Relaxed structures from a DFT study of Ni(acac)2 adsorbed on Ni(111)

They can include metastable forms and reference structures, such as a clean host or a free molecule. Learned potentials proposed many of the starting structures, and made any amorphous part.

A slab (C10H14Ni101O4, net moment 63.1 μB), relaxed in rev-vdW-DF2 with the first 50 atoms held:
129
Lattice="12.3637 0 0 -6.1818 10.7072 0 0 0 22.5" pbc="T T F"
Ni 0 0 6
Ni 2.473 0 6
Ni 4.946 0 6
Ni 7.418 0 6
Ni 9.891 0 6
Ni -1.236 2.141 6
Ni 1.236 2.141 6
Ni 3.709 2.141 6
Ni 6.182 2.141 6
Ni 8.655 2.141 6
Ni -2.473 4.283 6
Ni 0 4.283 6
Ni 2.473 4.283 6
Ni 4.946 4.283 6
Ni 7.418 4.283 6
Ni -3.709 6.424 6
Ni -1.236 6.424 6
Ni 1.236 6.424 6
Ni 3.709 6.424 6
Ni 6.182 6.424 6
Ni -4.946 8.566 6
Ni -2.473 8.566 6
Ni 0 8.566 6
Ni 2.473 8.566 6
Ni 4.946 8.566 6
Ni 0 1.428 8.019
Ni 2.473 1.428 8.019
Ni 4.946 1.428 8.019
Ni 7.418 1.428 8.019
Ni 9.891 1.428 8.019
Ni -1.236 3.569 8.019
Ni 1.236 3.569 8.019
Ni 3.709 3.569 8.019
Ni 6.182 3.569 8.019
Ni 8.655 3.569 8.019
Ni -2.473 5.71 8.019
Ni 0 5.71 8.019
Ni 2.473 5.71 8.019
Ni 4.946 5.71 8.019
Ni 7.418 5.71 8.019
Ni -3.709 7.852 8.019
Ni -1.236 7.852 8.019
Ni 1.236 7.852 8.019
Ni 3.709 7.852 8.019
Ni 6.182 7.852 8.019
Ni -4.946 9.993 8.019
Ni -2.473 9.993 8.019
Ni 0 9.993 8.019
Ni 2.473 9.993 8.019
Ni 4.946 9.993 8.019
Ni 1.234 0.717 10.021
Ni 3.717 0.719 10.028
Ni 8.656 0.703 10.034
Ni 9.884 2.843 10.032
Ni 2.471 2.855 10.029
Ni 7.406 2.878 10.021
Ni -1.23 5.01 10.016
Ni 1.228 4.988 10.037
Ni 3.71 4.995 10.022
Ni 6.195 4.993 10.043
Ni 2.466 7.141 10.021
Ni 4.942 7.134 10.009
Ni 7.436 7.129 10.046
Ni -3.705 9.283 10.019
Ni -1.232 9.28 10.024
Ni 1.234 9.286 10.036
Ni 3.702 9.291 10.035
Ni 6.178 9.276 10.007
Ni 6.204 0.716 10.06
Ni 11.107 0.705 10.058
Ni -0.027 2.842 10.07
Ni 4.961 2.847 10.055
Ni 8.664 5.007 10.06
Ni -2.476 7.132 10.056
Ni -0.016 7.132 10.051
Ni 8.607 2.167 11.937
Ni 2.482 0.019 12.027
Ni 4.936 0.01 12.018
Ni 1.26 2.138 12.023
Ni 3.706 2.149 12.035
Ni -2.387 4.278 11.961
Ni 0.043 4.29 12.046
Ni 2.481 4.286 12.028
Ni 4.92 4.303 12.021
Ni 1.238 6.43 12.019
Ni 3.693 6.423 12.021
Ni 6.138 6.463 11.993
Ni 2.466 8.528 12.012
Ni 4.947 8.547 11.988
Ni -4.956 8.612 11.996
Ni -2.473 8.62 12.015
Ni -0.006 8.574 12.022
Ni -6.146 10.693 11.991
Ni 11.136 2.087 12.129
Ni 6.161 2.178 12.089
Ni 7.405 4.367 12.107
Ni 1.235 10.675 12.145
Ni -3.745 6.518 12.184
Ni -1.247 6.467 12.159
Ni 3.728 10.647 12.176
O 7.694 1.975 13.795
O -1.638 4.464 13.851
C 7.695 0.623 14.031
C 2.794 10.634 14.046
C 10.295 0.517 14.131
O 10.54 1.845 14.077
Ni 9.212 3.227 14.081
O 7.897 4.611 14.071
C -1.618 5.813 14.06
C 8.154 5.938 14.135
C -2.89 6.523 14.074
H 0.004 0.04 14.527
H 6.075 6.429 14.493
H -2.831 7.541 14.473
H 2.738 9.618 14.451
H 5.656 0.589 14.737
H 0.427 5.83 14.752
H 7.213 7.784 14.789
H 5.054 9.381 14.79
C 7.076 6.697 14.874
C 5.181 10.468 14.887
C 6.637 0.175 15.012
C -0.545 6.265 15.025
H -0.458 7.36 15.032
H 0.385 9.786 15.04
H 7.116 6.407 15.94
H 11.299 0.041 15.954
H 6.901 0.542 16.022
H -0.809 5.921 16.043

A slab (C10H14Ni101O4, net moment 63.4 μB), relaxed in rev-vdW-DF2 with the first 50 atoms held:
129
Lattice="12.3637 0 0 -6.1818 10.7072 0 0 0 22.5" pbc="T T F"
Ni 0 0 6
Ni 2.473 0 6
Ni 4.946 0 6
Ni 7.418 0 6
Ni 9.891 0 6
Ni -1.236 2.141 6
Ni 1.236 2.141 6
Ni 3.709 2.141 6
Ni 6.182 2.141 6
Ni 8.655 2.141 6
Ni -2.473 4.283 6
Ni 0 4.283 6
Ni 2.473 4.283 6
Ni 4.946 4.283 6
Ni 7.418 4.283 6
Ni -3.709 6.424 6
Ni -1.236 6.424 6
Ni 1.236 6.424 6
Ni 3.709 6.424 6
Ni 6.182 6.424 6
Ni -4.946 8.566 6
Ni -2.473 8.566 6
Ni 0 8.566 6
Ni 2.473 8.566 6
Ni 4.946 8.566 6
Ni 0 1.428 8.019
Ni 2.473 1.428 8.019
Ni 4.946 1.428 8.019
Ni 7.418 1.428 8.019
Ni 9.891 1.428 8.019
Ni -1.236 3.569 8.019
Ni 1.236 3.569 8.019
Ni 3.709 3.569 8.019
Ni 6.182 3.569 8.019
Ni 8.655 3.569 8.019
Ni -2.473 5.71 8.019
Ni 0 5.71 8.019
Ni 2.473 5.71 8.019
Ni 4.946 5.71 8.019
Ni 7.418 5.71 8.019
Ni -3.709 7.852 8.019
Ni -1.236 7.852 8.019
Ni 1.236 7.852 8.019
Ni 3.709 7.852 8.019
Ni 6.182 7.852 8.019
Ni -4.946 9.993 8.019
Ni -2.473 9.993 8.019
Ni 0 9.993 8.019
Ni 2.473 9.993 8.019
Ni 4.946 9.993 8.019
Ni 3.707 0.717 10.023
Ni 6.187 0.717 10.022
Ni 8.659 0.712 10.034
Ni 0 2.848 10.028
Ni 2.473 2.858 10.031
Ni 4.942 2.86 10.024
Ni 7.419 2.867 10.037
Ni 9.889 2.852 10.023
Ni -1.234 4.992 10.02
Ni 1.24 4.998 10.025
Ni 6.185 4.995 10.021
Ni 0 7.142 10.013
Ni 4.933 7.151 10.025
Ni -3.714 9.276 10.04
Ni -1.237 9.284 10.012
Ni 1.25 9.279 10.038
Ni 3.696 9.286 10.03
Ni 6.206 9.281 10.019
Ni 1.218 0.706 10.06
Ni 11.117 0.696 10.059
Ni 3.707 5.031 10.069
Ni 8.654 5.012 10.056
Ni -2.492 7.124 10.06
Ni 7.433 7.135 10.052
Ni 2.478 7.159 10.068
Ni 4.998 8.579 11.931
Ni 2.501 0.025 12.018
Ni 4.945 0.016 12.02
Ni 7.38 0.026 12.012
Ni 1.239 2.147 12.035
Ni 3.709 2.144 12.031
Ni 6.174 2.149 12.024
Ni -1.234 2.155 12.016
Ni 8.648 2.154 12.018
Ni -2.449 4.263 12.013
Ni 0.004 4.271 12.03
Ni 2.464 4.273 12.03
Ni 4.937 4.259 12.016
Ni -1.205 6.405 12.002
Ni 1.21 6.401 12
Ni 6.156 6.388 11.958
Ni -2.423 8.579 11.998
Ni -0.017 8.569 11.991
Ni 0.031 0 12.102
Ni 9.852 0.029 12.134
Ni 7.42 4.279 12.052
Ni -4.865 8.548 12.094
Ni 3.705 6.429 12.166
Ni 2.421 8.575 12.172
Ni -3.665 6.394 12.263
O 5.311 9.519 13.728
C 2.904 9.42 14.028
C 4.141 10.188 14.005
O 3.795 7.107 14.072
Ni 5.68 7.563 14.121
C 2.764 7.981 14.121
O 7.507 8.111 14.077
C 8.355 5.818 14.248
C -3.82 7.25 14.165
H -2.347 8.832 14.378
H 2.055 9.973 14.446
H 9.255 5.252 14.513
H 1.318 6.43 14.551
H 11.323 1.256 14.716
C 7.131 5.205 14.718
O 6.021 5.814 14.824
H -1.734 7.188 14.762
C -2.604 7.856 14.826
H 0.708 8.097 14.81
H 8.053 3.255 14.92
C 1.585 7.441 14.9
C 10.486 0.603 15.003
H 9.569 1.205 15.066
H 6.267 3.282 15.119
C 7.201 3.825 15.317
H -2.849 8.033 15.89
H 10.7 0.175 16
H 1.875 7.364 15.964
H 7.314 3.924 16.411

A slab (C10H14Ni101O4, net moment 62.3 μB), relaxed in rev-vdW-DF2 with the first 50 atoms held:
129
Lattice="12.3637 0 0 -6.1818 10.7072 0 0 0 22.5" pbc="T T F"
Ni 0 0 6
Ni 2.473 0 6
Ni 4.946 0 6
Ni 7.418 0 6
Ni 9.891 0 6
Ni -1.236 2.141 6
Ni 1.236 2.141 6
Ni 3.709 2.141 6
Ni 6.182 2.141 6
Ni 8.655 2.141 6
Ni -2.473 4.283 6
Ni 0 4.283 6
Ni 2.473 4.283 6
Ni 4.946 4.283 6
Ni 7.418 4.283 6
Ni -3.709 6.424 6
Ni -1.236 6.424 6
Ni 1.236 6.424 6
Ni 3.709 6.424 6
Ni 6.182 6.424 6
Ni -4.946 8.566 6
Ni -2.473 8.566 6
Ni 0 8.566 6
Ni 2.473 8.566 6
Ni 4.946 8.566 6
Ni 0 1.428 8.019
Ni 2.473 1.428 8.019
Ni 4.946 1.428 8.019
Ni 7.418 1.428 8.019
Ni 9.891 1.428 8.019
Ni -1.236 3.569 8.019
Ni 1.236 3.569 8.019
Ni 3.709 3.569 8.019
Ni 6.182 3.569 8.019
Ni 8.655 3.569 8.019
Ni -2.473 5.71 8.019
Ni 0 5.71 8.019
Ni 2.473 5.71 8.019
Ni 4.946 5.71 8.019
Ni 7.418 5.71 8.019
Ni -3.709 7.852 8.019
Ni -1.236 7.852 8.019
Ni 1.236 7.852 8.019
Ni 3.709 7.852 8.019
Ni 6.182 7.852 8.019
Ni -4.946 9.993 8.019
Ni -2.473 9.993 8.019
Ni 0 9.993 8.019
Ni 2.473 9.993 8.019
Ni 4.946 9.993 8.019
Ni 1.233 0.705 10.03
Ni 3.711 0.717 10.03
Ni 6.18 0.718 10.03
Ni 11.124 0.712 10.028
Ni 7.426 2.836 10.013
Ni -0.003 2.851 10.022
Ni 2.472 2.855 10.023
Ni -1.256 4.987 10.048
Ni 1.233 5.002 10.009
Ni 6.172 4.987 10.004
Ni -2.486 7.128 10.049
Ni -0.002 7.142 10.013
Ni 2.487 7.139 10.033
Ni 4.937 7.141 10.035
Ni 7.443 7.136 10.019
Ni -3.709 9.28 10.025
Ni -1.235 9.278 10.024
Ni 1.245 9.283 10.024
Ni 3.722 9.276 10.049
Ni 8.66 0.73 10.06
Ni 4.941 2.883 10.068
Ni 9.883 2.863 10.065
Ni 3.71 5.017 10.057
Ni 8.656 4.986 10.068
Ni 6.161 9.258 10.065
Ni 6.222 6.435 11.907
Ni 2.471 0 12.033
Ni -1.205 2.117 12.019
Ni 1.234 2.125 12.029
Ni 3.684 2.124 12.028
Ni 6.15 2.094 12.019
Ni 7.353 4.225 11.957
Ni 0.035 4.274 11.999
Ni 2.438 4.264 11.994
Ni -1.193 6.449 11.996
Ni 1.223 6.433 11.99
Ni -4.922 8.582 12.012
Ni -2.461 8.583 12.02
Ni 0.002 8.58 12.023
Ni 2.448 8.59 12.01
Ni -1.246 10.697 12.029
Ni 1.236 10.705 12.023
Ni 3.718 10.705 12.03
Ni 6.181 10.697 12.028
Ni 4.89 4.301 12.134
Ni -3.681 6.425 12.136
Ni 8.667 2.153 12.182
Ni -2.392 4.288 12.194
Ni 3.678 6.434 12.167
Ni 4.955 8.523 12.204
O 7.133 3.632 13.848
C 8.269 2.883 14.053
C 9.537 3.591 14.095
C -2.66 5.021 14.136
O 5.005 5.035 14.083
Ni 6.83 5.504 14.149
C 3.981 5.931 14.086
O 8.681 5.916 14.09
C 4.216 7.379 14.057
H 3.339 7.966 14.357
H 10.374 3.016 14.504
H -1.187 6.574 14.48
C 5.467 7.963 14.494
H 2.519 4.41 14.566
O 6.558 7.292 14.649
H 1.92 6.089 14.745
H 7.169 1.159 14.752
H -0.594 4.91 14.789
H 4.598 9.918 14.847
C 2.791 5.432 14.876
C -1.462 5.579 14.87
H 8.93 1.078 15.048
C 8.056 1.744 15.029
H 6.385 9.85 14.963
C 5.452 9.31 15.174
H 3.066 5.403 15.947
H -1.733 5.701 15.935
H 7.902 2.163 16.041
H 5.389 9.146 16.265

A slab (C10H14Ni101O4, net moment 62.3 μB), relaxed in rev-vdW-DF2 with the first 50 atoms held:
129
Lattice="12.3637 0 0 -6.1818 10.7072 0 0 0 22.5" pbc="T T F"
Ni 0 0 6
Ni 2.473 0 6
Ni 4.946 0 6
Ni 7.418 0 6
Ni 9.891 0 6
Ni -1.236 2.141 6
Ni 1.236 2.141 6
Ni 3.709 2.141 6
Ni 6.182 2.141 6
Ni 8.655 2.141 6
Ni -2.473 4.283 6
Ni 0 4.283 6
Ni 2.473 4.283 6
Ni 4.946 4.283 6
Ni 7.418 4.283 6
Ni -3.709 6.424 6
Ni -1.236 6.424 6
Ni 1.236 6.424 6
Ni 3.709 6.424 6
Ni 6.182 6.424 6
Ni -4.946 8.566 6
Ni -2.473 8.566 6
Ni 0 8.566 6
Ni 2.473 8.566 6
Ni 4.946 8.566 6
Ni 0 1.428 8.019
Ni 2.473 1.428 8.019
Ni 4.946 1.428 8.019
Ni 7.418 1.428 8.019
Ni 9.891 1.428 8.019
Ni -1.236 3.569 8.019
Ni 1.236 3.569 8.019
Ni 3.709 3.569 8.019
Ni 6.182 3.569 8.019
Ni 8.655 3.569 8.019
Ni -2.473 5.71 8.019
Ni 0 5.71 8.019
Ni 2.473 5.71 8.019
Ni 4.946 5.71 8.019
Ni 7.418 5.71 8.019
Ni -3.709 7.852 8.019
Ni -1.236 7.852 8.019
Ni 1.236 7.852 8.019
Ni 3.709 7.852 8.019
Ni 6.182 7.852 8.019
Ni -4.946 9.993 8.019
Ni -2.473 9.993 8.019
Ni 0 9.993 8.019
Ni 2.473 9.993 8.019
Ni 4.946 9.993 8.019
Ni 1.243 0.716 10.021
Ni 3.718 0.716 10.023
Ni 6.18 0.724 10.049
Ni 8.649 0.726 10.043
Ni 11.126 0.71 10.011
Ni 7.425 2.84 10.04
Ni 0.001 2.857 10.023
Ni 2.483 2.86 10.028
Ni 1.231 4.999 10.027
Ni 3.713 4.996 10.035
Ni 6.172 5.018 10.017
Ni 8.65 4.971 10.019
Ni -0.002 7.138 10.024
Ni 2.472 7.141 10.024
Ni 7.416 7.149 10.031
Ni -2.469 7.151 10.024
Ni 1.228 9.287 10.028
Ni 3.707 9.276 10.013
Ni 6.202 9.27 10.048
Ni 9.875 2.847 10.065
Ni 4.971 2.855 10.057
Ni -1.262 4.981 10.062
Ni 4.959 7.133 10.051
Ni -3.707 9.273 10.053
Ni -1.26 9.271 10.07
Ni -3.667 6.399 11.915
Ni 0.002 0.032 12
Ni 2.483 0.042 12.005
Ni 4.941 0.01 12.031
Ni -1.192 2.127 11.994
Ni 1.253 2.155 12.027
Ni 3.709 2.15 12.022
Ni 0.02 4.285 12.022
Ni 2.462 4.293 12.03
Ni 4.898 4.321 12.028
Ni 7.353 4.318 11.952
Ni -1.208 6.432 12.009
Ni 1.237 6.431 12.029
Ni 3.682 6.445 12.024
Ni -0.008 8.565 12.027
Ni 2.458 8.566 12.026
Ni 4.912 8.599 12
Ni 1.228 10.677 12.02
Ni 3.717 10.684 11.994
Ni -2.458 4.271 12.143
Ni 6.171 6.502 12.124
Ni 6.194 2.146 12.181
Ni 8.694 2.088 12.187
Ni -4.955 8.615 12.168
Ni -2.506 8.555 12.195
O 6.687 4.213 13.833
C 6.602 2.854 14.046
C 7.849 2.105 14.081
C 9.172 2.672 14.133
O 9.44 4.004 14.096
O 6.857 6.759 14.077
C 7.134 8.093 14.084
C -3.851 8.598 14.066
Ni 8.164 5.404 14.15
H -3.772 9.651 14.361
H 7.766 1.093 14.491
H -1.114 2.168 14.488
C -2.738 7.797 14.526
H 5.091 8.612 14.574
O -2.787 6.521 14.68
H 10.103 0.82 14.774
H 4.567 2.957 14.762
H 6.257 9.962 14.753
C 10.248 1.905 14.867
C 6.116 8.879 14.881
H -1.451 9.512 14.852
C 5.519 2.479 15.033
H -0.642 7.918 14.99
H 5.374 1.39 15.061
C -1.567 8.475 15.194
H 10.21 2.19 15.935
H 5.812 2.827 16.042
H 6.231 8.622 15.95
H -1.739 8.466 16.285
